Relaxed point defects in MgSiAsP (I212121)

Each is one defect in a periodic cell, named by the atoms that it adds and removes. Nearby atoms may have rearranged, and its site needn't be the most stable one. Unless it was free, the lattice is the bulk crystal's, which may come from another functional.

Mg in place of one As atom (As11Mg13P12Si12, charge -2, atomic moments summing to 0.3 μB), loosely relaxed in r2SCAN:
48
Lattice="-2.8903 -8.781 -5.2174 2.8903 -8.781 5.2174 -11.5613 0 0" pbc="T T T"
Si -11.791 -10.056 -4.283
Mg -8.735 -7.344 -4.018
Si -5.744 -10.238 -3.935
Mg -2.244 -7.904 -3.493
As -10.397 -11.653 -2.726
As -4.397 -6.048 -2.673
As -4.545 -11.714 -2.56
As -7.035 -8.767 -2.606
As -10.336 -5.806 -2.648
Mg -11.956 -9.737 -1.768
Si -11.911 -7.166 -1.477
Si -11.538 -13.176 -1.268
Mg -8.735 -10.193 -1.254
Mg -8.595 -4.446 -1.334
Mg -2.921 -4.416 -1.284
Si -5.813 -13.158 -1.228
Si -5.758 -7.305 -1.226
Mg -3.058 -10.181 -1.149
P -10.272 -8.37 -0.162
P -10.122 -2.758 -0.219
P -1.492 -11.964 -0.058
P -7.173 -0.308 -0.137
P -4.36 -14.382 0.021
P -7.253 -11.907 -0.006
P -7.2 -6.09 0.014
P -4.277 -2.645 -0.016
P -10.178 -14.383 0.107
P -1.49 -5.984 0.102
P -4.39 -8.479 0.155
P -1.289 -0.27 0.157
Si -8.683 -13.134 1.228
Mg -0.055 -10.159 1.183
Si -8.677 -7.34 1.219
Mg -5.766 -4.338 1.215
Si -2.791 -13.285 1.26
Mg -5.786 -10.28 1.344
Si -2.894 -7.237 1.33
Mg 0.051 -4.328 1.266
As -10.011 -11.67 2.529
As -4.02 -11.762 2.579
As -7.449 -8.779 2.644
As -1.558 -8.684 2.649
As -9.917 -5.868 2.611
As -4.222 -5.835 2.687
Si -8.733 -10.274 3.916
Si -2.796 -10.244 3.889
Mg -5.851 -7.321 4.084
Mg 0.127 -7.314 4.147

Mg in place of one Si atom (As12Mg13P12Si11, charge -2), relaxed in r2SCAN:
48
Lattice="-2.8903 -8.781 -5.2174 2.8903 -8.781 5.2174 -11.5613 0 0" pbc="T T T"
Si -11.539 -10.297 -3.953
Si -5.805 -10.284 -3.962
Mg -2.896 -7.328 -3.896
As -7.149 -8.742 -2.793
As -10.198 -5.885 -2.803
As -10.296 -11.745 -2.584
As -4.55 -11.732 -2.632
As -12.751 -8.794 -2.611
As -4.574 -5.861 -2.602
Mg -8.66 -10.203 -1.257
Mg -2.957 -10.215 -1.262
Si -5.879 -7.385 -1.336
Si -11.464 -7.246 -1.35
Mg -8.666 -4.431 -1.276
Mg -2.834 -4.416 -1.27
Si -11.591 -13.145 -1.216
Si -5.844 -13.098 -1.23
P -1.287 -6.042 -0.165
P -4.284 -14.274 -0.082
P -4.501 -8.594 -0.141
P -7.246 -0.391 -0.058
P -1.458 -11.908 0.01
P -10.089 -8.477 -0.013
P -7.239 -6.129 -0.004
P -10.102 -2.697 -0.005
P -10.183 -14.303 0.119
P -7.217 -11.856 0.062
P -4.333 -2.795 0.067
P -1.411 -0.291 0.076
Mg -5.774 -16.097 0.859
Mg -0.003 -10.176 1.248
Mg -2.883 -7.32 1.241
Mg -0.014 -4.409 1.193
Si -8.646 -13.104 1.269
Si -2.883 -13.149 1.252
Mg -5.77 -10.17 1.295
Si -8.667 -7.296 1.289
Mg -5.752 -4.513 1.35
As -4.135 -11.717 2.608
As -9.906 -11.644 2.599
As -9.947 -5.843 2.647
As -7.405 -8.712 2.703
As -1.577 -8.877 2.761
As -4.191 -5.847 2.843
Si -2.814 -10.351 3.982
Si -8.657 -10.23 3.992
Mg 0.023 -7.372 4.043
Mg -5.816 -7.265 4.172

Mg in place of one Si atom (As12Mg13P12Si11, charge -1, atomic moments summing to 0.5 μB), loosely relaxed in r2SCAN:
48
Lattice="-2.8903 -8.781 -5.2174 2.8903 -8.781 5.2174 -11.5613 0 0" pbc="T T T"
Si -5.807 -10.283 -3.961
Si -11.551 -10.327 -3.936
Mg -2.896 -7.347 -3.908
As -7.151 -8.736 -2.804
As -10.202 -5.865 -2.805
As -10.276 -11.767 -2.588
As -4.548 -11.748 -2.649
As -12.748 -8.8 -2.609
As -4.56 -5.864 -2.612
Si -5.877 -7.387 -1.354
Si -11.465 -7.237 -1.363
Mg -8.678 -10.186 -1.266
Mg -2.957 -10.234 -1.277
Mg -8.658 -4.433 -1.27
Mg -2.818 -4.403 -1.311
Si -11.585 -13.139 -1.215
Si -5.782 -13.102 -1.199
P -4.52 -8.62 -0.159
P -1.282 -6.016 -0.182
P -4.254 -14.269 -0.039
P -7.241 -11.879 0.019
P -1.443 -11.884 0.025
P -10.097 -8.453 -0.011
P -7.224 -6.136 -0.007
P -4.313 -2.796 0.047
P -10.101 -2.705 -0.019
P -7.244 -0.399 0.004
P -10.177 -14.317 0.094
P -1.41 -0.311 0.065
Mg -5.777 -16.079 0.866
Mg -2.905 -7.31 1.124
Mg -0.047 -10.096 1.246
Mg 0.005 -4.408 1.185
Si -8.662 -13.11 1.254
Si -2.858 -13.126 1.271
Mg -5.79 -10.196 1.27
Si -8.66 -7.287 1.296
Mg -5.715 -4.541 1.325
As -4.141 -11.708 2.607
As -9.932 -11.611 2.558
As -7.405 -8.73 2.685
As -9.947 -5.835 2.654
As -1.659 -8.763 2.854
As -4.167 -5.914 2.949
Si -2.856 -10.356 4.016
Si -8.657 -10.244 3.975
Mg 0.064 -7.337 4.1
Mg -5.845 -7.361 4.229

Si in place of one Mg atom (As12Mg11P12Si13, charge +2), relaxed in r2SCAN:
48
Lattice="-2.8903 -8.781 -5.2174 2.8903 -8.781 5.2174 -11.5613 0 0" pbc="T T T"
Si -11.591 -10.234 -4.007
Mg -8.677 -7.313 -4
Si -2.885 -7.312 -3.96
Si -5.722 -10.167 -3.887
As -10.355 -11.671 -2.574
As -4.523 -11.7 -2.578
As -7.038 -8.756 -2.59
As -12.926 -8.705 -2.65
As -10.324 -5.859 -2.593
As -4.399 -5.935 -2.643
Si -11.626 -13.221 -1.298
Si -5.811 -13.182 -1.26
Mg -2.924 -10.261 -1.171
Mg -8.669 -10.243 -1.212
Si -5.745 -7.369 -1.24
Si -11.6 -7.258 -1.244
Mg -8.665 -4.401 -1.225
Mg -2.853 -4.359 -1.173
P -10.132 -8.504 -0.053
P -4.338 -14.376 -0.016
P -7.314 -12.046 -0.004
P -1.423 -11.99 -0.016
P -7.166 -6.086 -0.036
P -1.476 -6.108 0.031
P -10.127 -2.643 -0.037
P -4.245 -2.569 0.002
P -7.217 -0.276 -0.002
P -1.319 -0.091 0.045
P -10.234 -14.514 0.06
P -4.338 -8.547 0.052
Si -2.85 -13.208 1.199
Mg -5.767 -10.367 1.223
Mg 0.005 -10.229 1.194
Si -8.642 -7.306 1.179
Mg -0.023 -4.358 1.197
Mg -5.764 -4.301 1.219
Si -8.72 -13.198 1.338
Si -2.908 -7.317 1.289
As -7.379 -8.782 2.507
As -9.927 -5.858 2.507
As -4.054 -11.792 2.635
As -9.959 -11.655 2.638
As -1.627 -8.779 2.6
As -4.176 -5.835 2.605
Si -8.605 -10.176 3.914
Mg -0.003 -7.266 3.93
Si -2.859 -10.235 3.952
Mg -5.768 -7.367 3.954
